Relaxed structures from a DFT study of these cases:
- H2O adsorbed on a full inhibitor layer of acetylacetone (enol) (bound by Hacac → C5H7O2* + ½ H2; 2.5 per nm²) on bare Ru(0001)
- the reaction C5H7O2* + H2O → Hacac + OH* at a full inhibitor layer of acetylacetone (enol) (bound by Hacac → C5H7O2* + ½ H2; 2.5 per nm²) on bare Ru(0001)

They can include metastable forms and reference structures, such as a clean host or a free molecule. Learned potentials proposed many of the starting structures, and made any amorphous part.

A slab (C20H30O9Ru100), relaxed in r2SCAN+rVV10 with the first 50 atoms held:
159
Lattice="13.485 0 0 -6.7425 11.6784 0 0 0 27.5" pbc="T T F"
Ru 0 1.557 6
Ru 2.697 1.557 6
Ru 5.394 1.557 6
Ru 8.091 1.557 6
Ru 10.788 1.557 6
Ru -1.349 3.893 6
Ru 1.348 3.893 6
Ru 4.045 3.893 6
Ru 6.742 3.893 6
Ru 9.439 3.893 6
Ru -2.697 6.229 6
Ru 0 6.229 6
Ru 2.697 6.229 6
Ru 5.394 6.229 6
Ru 8.091 6.229 6
Ru -4.046 8.564 6
Ru -1.349 8.564 6
Ru 1.348 8.564 6
Ru 4.045 8.564 6
Ru 6.742 8.564 6
Ru -5.394 10.9 6
Ru -2.697 10.9 6
Ru 0 10.9 6
Ru 2.697 10.9 6
Ru 5.394 10.9 6
Ru 1.348 0.779 8.126
Ru 4.045 0.779 8.126
Ru 6.742 0.779 8.126
Ru 9.439 0.779 8.126
Ru 12.136 0.779 8.126
Ru 0 3.114 8.126
Ru 2.697 3.114 8.126
Ru 5.394 3.114 8.126
Ru 8.091 3.114 8.126
Ru 10.788 3.114 8.126
Ru -1.349 5.45 8.126
Ru 1.348 5.45 8.126
Ru 4.045 5.45 8.126
Ru 6.742 5.45 8.126
Ru 9.439 5.45 8.126
Ru -2.697 7.786 8.126
Ru 0 7.786 8.126
Ru 2.697 7.786 8.126
Ru 5.394 7.786 8.126
Ru 8.091 7.786 8.126
Ru -4.046 10.121 8.126
Ru -1.349 10.121 8.126
Ru 1.348 10.121 8.126
Ru 4.045 10.121 8.126
Ru 6.742 10.121 8.126
Ru -0.002 1.557 10.243
Ru 2.685 1.557 10.237
Ru 5.41 1.554 10.246
Ru -1.342 3.895 10.25
Ru 1.359 3.894 10.244
Ru 4.036 3.892 10.249
Ru 2.712 6.216 10.244
Ru 5.398 6.224 10.237
Ru 1.349 8.57 10.245
Ru -5.409 10.901 10.249
Ru -2.699 10.892 10.242
Ru 2.705 10.911 10.235
Ru 5.384 10.901 10.247
Ru 8.098 1.552 10.264
Ru 10.787 1.555 10.255
Ru 6.747 3.896 10.254
Ru 9.441 3.899 10.26
Ru -2.709 6.229 10.252
Ru 0.012 6.219 10.259
Ru 8.093 6.239 10.258
Ru -4.052 8.552 10.252
Ru -1.346 8.566 10.257
Ru 4.042 8.555 10.266
Ru 6.742 8.563 10.275
Ru 0.009 10.908 10.254
Ru 1.304 0.782 12.315
Ru 4.035 0.8 12.263
Ru 6.734 0.767 12.319
Ru 12.153 0.762 12.272
Ru 2.725 3.039 12.334
Ru -0.003 3.103 12.269
Ru 5.427 3.113 12.252
Ru 8.076 3.123 12.317
Ru 10.849 3.111 12.285
Ru -1.327 5.443 12.269
Ru 6.753 5.429 12.274
Ru -2.655 7.78 12.298
Ru 0 7.779 12.259
Ru 2.673 7.79 12.297
Ru 5.372 7.769 12.323
Ru -4.054 10.129 12.265
Ru -1.37 10.129 12.296
Ru 1.364 10.093 12.316
Ru 4.074 10.129 12.276
Ru 6.683 10.134 12.297
Ru 1.31 5.448 12.359
Ru 4.103 5.372 12.444
Ru 9.477 5.436 12.352
Ru 8.057 7.824 12.43
Ru 9.51 0.819 12.451
H 3.93 0.833 14.131
C 3.52 1.914 14.188
O 1.383 0.935 14.44
C 9.453 1.903 14.42
H 11.077 3.397 14.439
C 4.827 5.842 14.437
C 2.325 6.209 14.444
O 2.544 7.523 14.393
O -2.788 7.806 14.415
C 8.122 9.041 14.421
O -4.229 9.868 14.42
O 6.934 0.493 14.485
O 8.279 2.698 14.518
C 3.49 5.353 14.525
C 9.795 5.609 14.513
C 1.005 5.692 14.543
C -3.868 7.026 14.468
O 5.036 7.249 14.521
H -3.452 9.235 14.542
C 1.39 10.048 14.491
O -1.594 10.315 14.494
H 6.575 10.594 14.494
C 1.339 11.472 14.473
C 9.329 0.498 14.58
H 7.54 2.034 14.626
H 6.9 5.163 14.591
H 4.087 7.609 14.584
C 8.317 7.642 14.582
H 4.268 2.478 14.747
H -0.925 11.036 14.686
H -2.688 5.339 14.839
H 0.237 6.411 14.822
H 2.346 9.653 14.81
C 2.269 1.772 14.893
H 3.333 4.36 14.915
H -1.322 9.498 14.929
H 0.57 9.482 14.913
C 10.638 2.578 15.035
H 0.888 4.703 14.976
H 9.012 5.026 14.991
H 7.515 7.076 15.033
H 3.429 11.631 14.99
C 5.933 5.086 15.112
C 6.96 9.73 15.068
H 11.429 1.855 15.212
H 5.696 4.023 15.159
H 6.145 9.034 15.239
H 0.261 1.03 15.532
H 10.337 3.032 15.987
H 7.306 10.151 16.02
C 1.992 2.455 16.118
H 6.078 5.468 16.132
O -0.097 1.399 16.4
H 2.736 3.12 16.534
C 0.834 2.251 16.816
H -0.416 3.52 17.962
C 0.499 2.936 18.09
H 1.302 3.596 18.409
H 0.3 2.197 18.87

A slab (C20H30O9Ru100), relaxed in r2SCAN+rVV10 with the first 50 atoms held:
159
Lattice="13.485 0 0 -6.7425 11.6784 0 0 0 27.5" pbc="T T F"
Ru 0 1.557 6
Ru 2.697 1.557 6
Ru 5.394 1.557 6
Ru 8.091 1.557 6
Ru 10.788 1.557 6
Ru -1.349 3.893 6
Ru 1.348 3.893 6
Ru 4.045 3.893 6
Ru 6.742 3.893 6
Ru 9.439 3.893 6
Ru -2.697 6.229 6
Ru 0 6.229 6
Ru 2.697 6.229 6
Ru 5.394 6.229 6
Ru 8.091 6.229 6
Ru -4.046 8.564 6
Ru -1.349 8.564 6
Ru 1.348 8.564 6
Ru 4.045 8.564 6
Ru 6.742 8.564 6
Ru -5.394 10.9 6
Ru -2.697 10.9 6
Ru 0 10.9 6
Ru 2.697 10.9 6
Ru 5.394 10.9 6
Ru 1.348 0.779 8.126
Ru 4.045 0.779 8.126
Ru 6.742 0.779 8.126
Ru 9.439 0.779 8.126
Ru 12.136 0.779 8.126
Ru 0 3.114 8.126
Ru 2.697 3.114 8.126
Ru 5.394 3.114 8.126
Ru 8.091 3.114 8.126
Ru 10.788 3.114 8.126
Ru -1.349 5.45 8.126
Ru 1.348 5.45 8.126
Ru 4.045 5.45 8.126
Ru 6.742 5.45 8.126
Ru 9.439 5.45 8.126
Ru -2.697 7.786 8.126
Ru 0 7.786 8.126
Ru 2.697 7.786 8.126
Ru 5.394 7.786 8.126
Ru 8.091 7.786 8.126
Ru -4.046 10.121 8.126
Ru -1.349 10.121 8.126
Ru 1.348 10.121 8.126
Ru 4.045 10.121 8.126
Ru 6.742 10.121 8.126
Ru -0.001 1.55 10.247
Ru 2.686 1.552 10.236
Ru 5.403 1.558 10.24
Ru -1.341 3.891 10.248
Ru 1.362 3.888 10.244
Ru 4.035 3.896 10.246
Ru -2.708 6.23 10.246
Ru 5.397 6.232 10.24
Ru -1.351 8.568 10.247
Ru -2.698 10.889 10.236
Ru 0.013 10.908 10.243
Ru 2.71 10.909 10.237
Ru 8.101 1.555 10.256
Ru 10.788 1.555 10.254
Ru 6.747 3.9 10.252
Ru 9.446 3.902 10.253
Ru 0.013 6.221 10.258
Ru 2.711 6.225 10.25
Ru 8.092 6.243 10.26
Ru -4.059 8.555 10.254
Ru 1.353 8.57 10.267
Ru 4.03 8.553 10.28
Ru 6.738 8.562 10.282
Ru -5.404 10.9 10.254
Ru 5.381 10.897 10.251
Ru 5.417 3.118 12.246
Ru 1.313 0.779 12.322
Ru 4.052 0.781 12.275
Ru 6.719 0.793 12.297
Ru 12.147 0.757 12.276
Ru 2.737 3.031 12.324
Ru -0.001 3.09 12.268
Ru 8.097 3.135 12.302
Ru 10.847 3.11 12.288
Ru -1.334 5.42 12.256
Ru 1.319 5.4 12.344
Ru 6.749 5.435 12.279
Ru 9.476 5.436 12.349
Ru -2.678 7.789 12.283
Ru -0.031 7.79 12.279
Ru 2.652 7.785 12.344
Ru 5.356 7.784 12.331
Ru -4.028 10.124 12.282
Ru -1.356 10.144 12.254
Ru 1.331 10.123 12.322
Ru 4.06 10.123 12.289
Ru 6.682 10.137 12.302
Ru 4.098 5.386 12.445
Ru 8.058 7.829 12.435
Ru 9.503 0.811 12.45
H 4.031 0.772 14.118
C 3.598 1.86 14.184
O 6.878 0.79 14.415
O 1.435 0.935 14.446
C 9.475 1.933 14.427
C 4.845 5.869 14.434
O -2.789 7.733 14.418
O -0.238 7.893 14.42
C 8.184 9.048 14.439
O 8.338 2.773 14.478
H 11.18 3.334 14.474
H 6.946 5.222 14.495
C 1.094 5.263 14.532
C 3.553 5.288 14.53
C 9.748 5.561 14.521
C 2.305 6.016 14.458
C -3.893 6.975 14.467
O 2.358 7.359 14.486
O -4.138 9.836 14.46
C 0.989 10.255 14.471
H 6.652 10.62 14.463
C 1.194 11.656 14.456
C 9.253 0.539 14.585
H 7.558 2.102 14.564
O 4.98 7.281 14.564
H 4.042 7.607 14.65
C 8.32 7.641 14.586
H -3.388 9.16 14.556
H 4.361 2.409 14.74
H -2.742 5.269 14.848
H -1.029 7.454 14.777
H 0.63 7.645 14.805
H -0.019 9.981 14.756
C 2.368 1.707 14.918
H 1.213 4.24 14.87
H 3.486 4.279 14.909
H 0.192 5.728 14.9
H 1.767 9.652 14.933
H 8.956 4.982 14.985
H 7.497 7.11 15.04
H 3.29 11.597 15.013
C 10.684 2.544 15.065
H 5.781 4.078 15.135
C 6 5.143 15.059
C 7.026 9.764 15.059
H 11.432 1.777 15.25
H 6.203 9.078 15.234
H 0.327 1.051 15.556
H 10.389 3.007 16.015
H 7.361 10.207 16.004
H 6.194 5.542 16.064
C 2.157 2.323 16.191
O 0.002 1.4 16.445
H 2.945 2.924 16.622
C 0.997 2.157 16.896
H -0.163 3.425 18.132
C 0.723 2.789 18.21
H 1.565 3.387 18.547
H 0.499 2.022 18.955

A slab (C15H22O7Ru100), relaxed in r2SCAN+rVV10 with the first 50 atoms held:
144
Lattice="13.485 0 0 -6.7425 11.6784 0 0 0 27.5" pbc="T T F"
Ru 0 1.557 6
Ru 2.697 1.557 6
Ru 5.394 1.557 6
Ru 8.091 1.557 6
Ru 10.788 1.557 6
Ru -1.349 3.893 6
Ru 1.348 3.893 6
Ru 4.045 3.893 6
Ru 6.742 3.893 6
Ru 9.439 3.893 6
Ru -2.697 6.229 6
Ru 0 6.229 6
Ru 2.697 6.229 6
Ru 5.394 6.229 6
Ru 8.091 6.229 6
Ru -4.046 8.564 6
Ru -1.349 8.564 6
Ru 1.348 8.564 6
Ru 4.045 8.564 6
Ru 6.742 8.564 6
Ru -5.394 10.9 6
Ru -2.697 10.9 6
Ru 0 10.9 6
Ru 2.697 10.9 6
Ru 5.394 10.9 6
Ru 1.348 0.779 8.126
Ru 4.045 0.779 8.126
Ru 6.742 0.779 8.126
Ru 9.439 0.779 8.126
Ru 12.136 0.779 8.126
Ru 0 3.114 8.126
Ru 2.697 3.114 8.126
Ru 5.394 3.114 8.126
Ru 8.091 3.114 8.126
Ru 10.788 3.114 8.126
Ru -1.349 5.45 8.126
Ru 1.348 5.45 8.126
Ru 4.045 5.45 8.126
Ru 6.742 5.45 8.126
Ru 9.439 5.45 8.126
Ru -2.697 7.786 8.126
Ru 0 7.786 8.126
Ru 2.697 7.786 8.126
Ru 5.394 7.786 8.126
Ru 8.091 7.786 8.126
Ru -4.046 10.121 8.126
Ru -1.349 10.121 8.126
Ru 1.348 10.121 8.126
Ru 4.045 10.121 8.126
Ru 6.742 10.121 8.126
Ru 2.687 1.555 10.236
Ru 5.399 1.562 10.243
Ru 1.35 3.894 10.237
Ru 4.044 3.896 10.245
Ru 0.002 6.226 10.241
Ru 2.7 6.229 10.247
Ru 8.089 6.243 10.249
Ru -2.703 10.887 10.245
Ru 0.012 10.901 10.244
Ru 2.704 10.9 10.23
Ru 0.01 1.549 10.252
Ru 8.096 1.556 10.262
Ru 10.787 1.551 10.256
Ru -1.353 3.894 10.257
Ru 6.75 3.902 10.274
Ru 9.437 3.899 10.267
Ru -2.703 6.221 10.251
Ru 5.405 6.233 10.255
Ru -4.061 8.564 10.256
Ru -1.337 8.566 10.256
Ru 1.354 8.571 10.251
Ru 4.042 8.564 10.251
Ru 6.742 8.569 10.253
Ru -5.399 10.915 10.267
Ru 5.378 10.907 10.253
Ru 4.059 0.778 12.275
Ru 6.714 0.765 12.288
Ru 12.148 0.772 12.28
Ru -0.011 3.111 12.266
Ru 2.731 3.102 12.333
Ru 8.082 3.12 12.329
Ru 10.834 3.114 12.287
Ru 5.388 3.155 12.293
Ru 1.39 5.437 12.28
Ru -1.28 5.475 12.316
Ru 4.07 5.478 12.296
Ru 6.707 5.454 12.297
Ru 0.015 7.716 12.314
Ru -2.69 7.796 12.281
Ru 2.736 7.773 12.29
Ru 5.347 7.769 12.295
Ru -4.04 10.129 12.304
Ru -1.357 10.136 12.268
Ru 1.313 10.067 12.34
Ru 4.052 10.096 12.289
Ru 6.677 10.14 12.299
Ru 1.321 0.823 12.355
Ru 9.488 0.808 12.445
Ru 9.46 5.428 12.353
Ru 8.03 7.829 12.431
O -0.474 6.512 14.003
C 3.778 2.096 14.084
H 4.029 0.985 14.199
O 6.772 0.592 14.387
O 1.524 1.378 14.437
H -1.237 6.936 14.446
O -2.852 7.701 14.423
C 8.113 8.975 14.441
C 9.374 1.723 14.451
O 8.272 2.612 14.51
H 11.048 3.146 14.515
C 9.681 5.506 14.534
C -3.941 6.921 14.473
O -4.218 9.778 14.478
C 0.85 10.023 14.489
H 6.665 10.611 14.496
C 1.063 11.433 14.45
C 9.133 0.323 14.557
H 7.476 1.992 14.585
C 2.438 2.324 14.593
H 4.564 2.683 14.576
C 8.259 7.567 14.578
H -3.462 9.105 14.577
H -0.165 9.721 14.75
H -2.829 5.168 14.871
H 8.842 4.956 14.952
H 7.434 6.996 14.989
H 1.624 9.417 14.95
C 6.949 9.693 15.048
H 3.172 11.37 14.965
C 10.595 2.309 15.077
H 6.078 9.043 15.121
H 11.366 1.546 15.17
H 0.293 2.086 15.256
C 2.156 3.467 15.412
H 2.944 4.193 15.558
O -0.075 2.832 15.812
C 0.935 3.688 15.977
H 7.243 10.048 16.043
H 10.356 2.711 16.068
H -0.139 5.483 16.203
C 0.583 4.888 16.77
H 1.46 5.503 16.963
H 0.118 4.596 17.714
